Relaxed structures: I41/a SrWO4(001) on F-43m GaAs(100)

1 cell of SrWO4(001) on 2 of GaAs(100), with [010] along [001]; the film is strained by +4.5% and +4.5% in the plane and −4.0% along its normal. The learned potential PET-MAD placed the film on the substrate, for up to three pairs of terminations. DFT then relaxed up to 6 Å on each side of the interface, with the rest of the substrate held and the rest of the film rigid, and the same atoms of each slab alone.

The interface (16 As, 16 Ga, 28 O, 7 Sr and 7 W atoms), relaxed in r2SCAN+rVV10:
74
Lattice="3.9949 3.9949 0 -3.9949 3.9949 0 0 0 56" pbc="T T F"
Ga -3.994 3.994 7.547
As -0.006 2.286 7.642
As -0.003 5.702 7.642
Ga 1.994 1.995 9.149
Ga 1.993 5.991 9.149
As -2 3.992 10.597
As 1.999 3.991 10.596
Ga 0 0 12.005
Ga 0 3.995 12.005
As 0 1.998 13.417
As 0 5.992 13.417
Ga -1.998 1.998 14.829
Ga 1.998 1.998 14.829
As -1.998 3.995 16.242
As 1.997 3.995 16.242
Ga 0 0 17.654
Ga 0 3.995 17.654
As 0 1.998 19.067
As 0 5.992 19.067
Ga -1.998 1.998 20.479
Ga 1.998 1.998 20.479
As -1.998 3.995 21.892
As 1.997 3.995 21.892
Ga 0 0 23.318
Ga 0 3.995 23.288
As 0.024 2.021 24.712
As -0.024 5.97 24.712
Ga -1.998 1.998 26.076
Ga 1.997 1.998 26.186
As -2.278 3.926 27.593
As 2.278 4.065 27.593
Ga 0 3.996 28.187
O 0.413 2.453 29.523
O -0.413 5.539 29.523
W 1.997 1.998 30.306
Sr -1.998 1.999 30.356
O 2.402 3.417 31.302
O -2.402 4.574 31.302
O -0.403 2.561 32.306
O 0.404 5.43 32.305
Sr 0 0.001 33.25
W 0 3.996 33.288
O 1.477 3.613 34.238
O -1.477 4.379 34.237
O -0.528 1.678 35.134
O 0.528 6.314 35.134
Sr -1.997 5.992 36.113
W 1.997 5.991 36.115
O -1.677 3.467 37.094
O 1.681 4.518 37.093
O 0.323 1.47 37.975
O -0.316 6.516 37.974
Sr 0 3.995 38.955
W 0 7.989 38.953
O -2.525 3.675 39.936
O 2.525 4.316 39.933
O 0.528 2.319 40.817
O -0.528 5.673 40.817
Sr -1.997 1.997 41.795
W 1.997 1.996 41.797
O 2.318 3.467 42.776
O -2.314 4.518 42.776
O -0.344 2.538 43.675
O 0.347 5.45 43.674
Sr 0 0.001 44.669
W -0.001 3.994 44.654
O 1.484 3.664 45.607
O -1.485 4.33 45.608
O -0.43 1.702 46.543
O 0.432 6.294 46.54
Sr 1.995 2 47.442
W 1.996 5.991 47.432
O -1.789 3.44 48.421
O 1.787 4.54 48.413

The strained slab of I41/a SrWO4(001) alone (28 O, 7 Sr and 7 W atoms), relaxed in r2SCAN+rVV10:
42
Lattice="3.9949 3.9949 0 -3.9949 3.9949 0 0 0 33.6" pbc="T T F"
O 0.566 2.21 7.38
O -0.563 5.782 7.379
Sr -1.996 1.998 8.355
W -1.996 5.993 8.379
O 2.291 3.564 9.275
O -2.288 4.426 9.274
O -0.32 2.506 10.172
O 0.324 5.484 10.172
Sr -3.993 3.995 11.138
W 0.002 3.995 11.129
O 1.453 3.657 12.118
O -1.449 4.334 12.117
O -0.526 1.678 13.016
O 0.53 6.314 13.016
W -1.995 1.996 13.997
Sr -1.994 5.992 13.995
O -1.674 3.467 14.976
O 1.684 4.518 14.975
O 0.325 1.469 15.857
O -0.313 6.516 15.856
W -3.992 3.993 16.835
Sr 0.003 3.994 16.837
O -2.523 3.675 17.818
O 2.527 4.315 17.815
O 0.53 2.319 18.699
O -0.526 5.673 18.699
Sr -1.994 1.997 19.677
W -1.995 5.991 19.68
O 2.321 3.467 20.659
O -2.311 4.518 20.658
O -0.342 2.537 21.557
O 0.35 5.449 21.556
W 0.001 3.994 22.536
Sr -3.993 3.996 22.55
O 1.487 3.664 23.489
O -1.483 4.329 23.489
O -0.428 1.702 24.425
O 0.434 6.293 24.422
Sr 1.997 1.999 25.325
W 1.999 5.99 25.314
O -1.787 3.439 26.303
O 1.789 4.539 26.295

The interface (16 As, 16 Ga, 28 O, 7 Sr and 7 W atoms), relaxed in r2SCAN+rVV10:
74
Lattice="3.9949 3.9949 0 -3.9949 3.9949 0 0 0 56" pbc="T T F"
As 0.002 5.972 6.503
Ga -1.498 5.989 8.289
Ga 1.494 5.989 8.295
As -1.999 3.994 9.615
As 1.998 3.991 9.616
Ga 0 0.022 11.048
Ga -0.001 3.974 11.047
As 0 1.998 12.463
As 0 5.992 12.463
Ga -1.998 1.998 13.875
Ga 1.998 1.998 13.875
As -1.998 3.995 15.288
As 1.997 3.995 15.288
Ga 0 0 16.7
Ga 0 3.995 16.7
As 0 1.998 18.113
As 0 5.992 18.113
Ga -1.998 1.998 19.525
Ga 1.998 1.998 19.525
As -1.998 3.995 20.938
As 1.997 3.995 20.938
Ga 0 0 22.35
Ga 0 3.995 22.35
As 0.028 2.008 23.758
As -0.005 5.98 23.766
Ga -1.982 2.028 25.141
Ga -1.984 5.952 25.213
As 2.065 4.033 26.544
As -2.115 3.958 26.661
Ga 0.023 3.598 27.705
Ga -0.133 0.257 28.221
As 0.356 2.176 29.472
O -0.299 7.24 29.882
O 1.15 4.625 30.8
W 2.622 3.795 31.278
Sr -1.272 3.959 31.443
O -0.541 0.97 32.325
O 2.3 2.326 32.267
O -2.728 3.038 33.258
O 0.34 4.246 33.414
Sr 0.792 1.766 34.293
W 0.803 5.7 34.34
O 2.287 5.344 35.286
O -0.666 6.176 35.259
O 0.284 3.439 36.183
O -2.655 4.08 36.183
W -1.185 3.758 37.163
Sr 2.811 3.758 37.161
O -1.501 2.284 38.142
O -0.864 5.228 38.142
O 1.135 3.231 39.024
O -3.498 4.282 39.023
W 0.813 1.76 40.002
Sr 0.813 5.756 40.004
O -0.657 2.082 40.982
O -1.713 5.437 40.985
O 1.34 4.08 41.866
O 0.284 7.434 41.866
Sr -1.184 3.758 42.844
W 2.81 3.758 42.846
O -0.864 1.233 43.825
O -1.501 6.279 43.825
O -2.835 3.216 44.723
O 0.468 4.299 44.724
Sr 0.812 1.762 45.717
W 0.812 5.756 45.703
O 2.297 5.426 46.655
O -0.672 6.091 46.656
O 0.383 3.463 47.592
O -2.751 4.06 47.589
W -1.186 3.757 48.481
Sr 2.808 3.761 48.491
O -1.396 2.306 49.462
O -0.977 5.201 49.47
